Relaxed structures from a DFT study of a Si dangling bond (backed by three Si) near the interface of Al2O3 on Si(001)

They can include metastable forms and reference structures, such as a clean host or a free molecule. Learned potentials proposed many of the starting structures, and made any amorphous part.

A reaction's end (Al54H4O93Si104), relaxed in HSE06:
255
Lattice="10.8885 0 0 0 10.8885 0 0.0498 0.3116 31.9149" pbc="T T T"
O 1.432 4.237 0.092
O 4.029 7.104 0.134
Si 0.223 5.293 0.546
Si 5.103 5.932 0.534
Si 6.006 10.431 0.511
Si 8.373 2.587 0.557
Si 10.7 0.465 0.686
Si 2.552 3.191 0.725
Si 3.029 8.258 0.73
Si 7.741 8.776 0.673
Si 1.378 6.964 1.823
Si 6.873 1.344 1.851
Si 9.557 4.172 1.899
Si 6.801 6.983 1.855
Si 9.503 9.718 1.9
Si 1.427 1.56 1.989
Si 4.113 4.348 1.988
Si 4.306 9.686 2.01
Si 5.528 2.853 3.161
Si 8.206 5.606 3.18
Si 0.043 8.332 3.187
Si 2.85 0.169 3.252
Si 0.01 2.872 3.345
Si 2.719 5.671 3.32
Si 8.218 0.155 3.362
Si 5.545 8.283 3.385
Si 4.171 1.556 4.61
Si 6.866 4.23 4.561
Si 9.568 6.975 4.573
Si 1.43 9.686 4.568
Si 9.575 1.515 4.705
Si 1.397 4.264 4.655
Si 4.115 6.971 4.687
Si 6.893 9.658 4.714
Si 0.09 0.142 5.982
Si 5.509 0.179 5.997
Si 2.791 2.898 5.976
Si 8.209 2.91 5.997
Si 0.04 5.636 5.981
Si 5.508 5.579 5.963
Si 8.262 8.304 6.023
Si 2.766 8.355 5.996
Si 1.44 1.521 7.339
Si 4.155 4.246 7.342
Si 9.584 4.266 7.349
Si 6.869 6.941 7.345
Si 6.87 1.537 7.367
Si 1.418 6.985 7.354
Si 4.136 9.705 7.351
Si 9.627 9.682 7.358
Si 2.788 0.17 8.716
Si 8.262 0.167 8.702
Si 0.066 2.887 8.69
Si 5.506 2.903 8.713
Si 2.804 5.618 8.693
Si 8.238 5.613 8.721
Si 0.082 8.342 8.73
Si 5.513 8.332 8.691
Si 1.437 4.25 10.04
Si 4.159 1.528 10.057
Si 9.609 1.53 10.09
Si 6.885 4.249 10.074
Si 4.166 6.972 10.072
Si 9.599 6.99 10.072
Si 1.426 9.71 10.093
Si 6.897 9.686 10.051
Si 5.567 0.199 11.39
Si 2.779 2.869 11.396
Si 8.225 2.882 11.443
Si 0.082 5.619 11.392
Si 5.573 5.64 11.435
Si 2.8 8.343 11.417
Si 8.248 8.343 11.446
Si 0.066 0.17 11.482
Si 4.206 4.203 12.686
Si 9.588 4.285 12.745
Si 4.213 9.722 12.703
Si 1.439 1.547 12.827
Si 6.902 1.505 12.848
Si 1.418 6.984 12.762
Si 6.939 6.985 12.854
Si 9.559 9.71 12.855
Si 2.88 5.592 13.963
Si 2.88 0.147 14.094
Si 5.528 2.906 14.147
Si 10.877 2.918 14.118
Si 5.566 8.439 14.105
Si 8.316 5.595 14.224
Si 0.033 8.314 14.162
Si 8.222 0.173 14.308
Si 1.459 4.32 15.295
Si 4.203 6.986 15.276
Si 1.462 9.707 15.394
Si 4.205 1.513 15.542
Si 6.908 4.202 15.543
Si 9.611 1.586 15.648
Si 9.623 6.985 15.667
Si 6.804 9.702 15.706
H 1.404 1.547 15.872
Si 2.423 2.611 16.54
Si 5.748 5.903 16.644
Si 2.708 8.158 16.607
Si 0.513 0.473 16.739
Si 0.53 5.867 16.752
Si 8 8.124 17.015
Si 5.645 0.445 17.085
Si 8.019 2.711 17.059
O 1.595 7.057 17.138
O 6.885 6.932 17.276
O 7.005 1.385 17.513
H 4.974 5.342 17.767
O 3.605 8.721 17.81
O 2.171 2.566 18.135
O 0.436 5.087 18.182
O 8.551 8.775 18.375
O 8.327 3.341 18.486
O 5.21 0.386 18.703
Al 1.513 0.785 19.095
Al 1.022 3.647 19.22
O 1.416 9.964 19.284
Al 7.028 0.881 19.418
Al 3.696 8.251 19.465
O 8.787 0.596 19.6
O 0.345 2.051 19.631
O 5.398 7.587 19.647
O 2.436 4.687 19.666
O 5.342 4.706 19.828
Al 1.124 6.043 19.777
O 7.887 5.584 19.87
Al 8.641 9.617 19.933
O 2.222 7.457 20.024
Al 6.227 6.124 20.084
O 10.66 7.196 20.114
Al 7.662 3.753 20.153
O 6.576 2.304 20.294
O 6.913 10.15 20.293
Al 4.385 0.231 20.357
O 2.826 1.056 20.368
Al 0.818 8.751 20.381
O 0.175 4.675 20.531
Al 9.851 1.588 20.605
Al 3.858 4.419 20.604
Al 9.101 6.59 20.715
O 4.261 9.425 20.658
O 10.136 9.604 20.838
Al 5.991 8.74 20.944
O 8.059 8.075 21.074
O 9.068 3.097 21.172
O 4.077 2.987 21.607
O 6.112 6.559 21.824
O 5.219 0.717 21.858
O 10.613 0.917 22.026
Al 2.703 1.885 21.951
Al 5.82 2.483 22.042
O 3.408 5.469 22.049
O 6.916 4.029 22.053
Al 10.434 4.391 22.139
O 1.352 9.185 22.128
O 9.069 5.655 22.244
O 1.468 3.134 22.339
Al 10.625 10.024 22.522
O 6.185 9.124 22.709
Al 4.657 6.444 22.779
O 7.336 1.649 22.894
Al 8.193 8.419 22.872
Al 6.641 10.914 22.877
Al 8.303 3.095 22.97
Al 2.157 4.623 22.989
O 0.706 5.589 23.037
Al 7.213 5.551 23.103
O 9.978 8.287 23.194
O 8.318 10.191 23.244
O 2.136 0.901 23.288
O 3.972 7.944 23.257
Al 2.413 8.734 23.406
Al 0.392 1.777 23.514
O 10.045 3.138 23.455
Al 10.89 6.969 23.94
O 5.276 2.723 23.952
O 5.478 5.554 24.021
O 7.639 7.137 23.956
O 10.71 10.823 24.236
O 7.94 4.327 24.312
Al 4.965 9.168 24.258
O 2.964 4.119 24.45
O 5.71 10.817 24.466
O 1.458 7.81 24.577
Al 4.734 4.183 24.708
O 3.185 9.755 24.682
Al 9.098 10.463 24.827
Al 2.143 0.427 25.048
Al 5.072 1.412 25.068
O 1.037 2.027 25.289
O 10.262 6.124 25.353
Al 8.866 5.048 25.587
Al 7.383 7.67 25.64
O 5.696 8.293 25.64
O 3.44 1.548 25.66
O 8.542 9.029 25.698
Al 2.325 3.111 25.848
O 8.522 0.579 26.184
Al 1.981 8.418 26.198
O 7.729 6.096 26.44
O 1.437 10.205 26.422
O 4.498 4.326 26.485
O 5.861 1.992 26.559
O 1.849 4.864 26.627
O 9.859 4.211 26.813
O 3.459 7.425 26.754
Al 0.268 5.73 26.92
Al 3.414 5.691 27.064
Al 7.339 1.353 27.185
O 0.784 7.505 27.183
Al 5.188 8.108 27.417
Al 8.22 9.746 27.353
O 2.766 2.85 27.707
Al 4.736 2.853 27.686
O 7.237 8.28 27.669
Al 0.413 10.854 27.733
O 9.934 9.721 27.939
Al 9.66 2.97 27.996
O 7.952 2.632 28.178
O 5.648 6.529 28.25
Al 7.614 6.582 28.163
O 7.049 10.873 28.227
O 10.616 1.516 28.325
O 4.689 9.411 28.397
Al 10.631 8.133 28.48
O 9.421 6.896 28.552
O 0.494 5.228 28.685
O 4.44 1.343 28.796
Al 1.901 4.195 28.768
O 3.326 5.26 28.835
Al 2.71 1.539 28.949
O 1.796 10.945 28.93
O 5.609 3.768 28.964
Al 5.457 10.738 29.138
O 7.959 5.217 29.285
Al 5.004 5.391 29.415
Al 7.294 3.629 29.537
Al 9.808 5.408 29.625
O 9.892 3.504 29.68
O 1.649 2.717 29.847
O 0.551 8.609 29.873
Al 10.868 2.086 30.163
Al 1.398 9.953 30.378
O 5.716 10.904 30.857
O 0.411 0.459 31.041
O 5.515 5.578 31.033
O 7.542 3.176 31.168
O 10.288 5.997 31.181
H 8.217 8.71 31.209
H 3.385 2.865 31.548
O 2.599 9.611 31.517
O 9.793 2.004 31.896
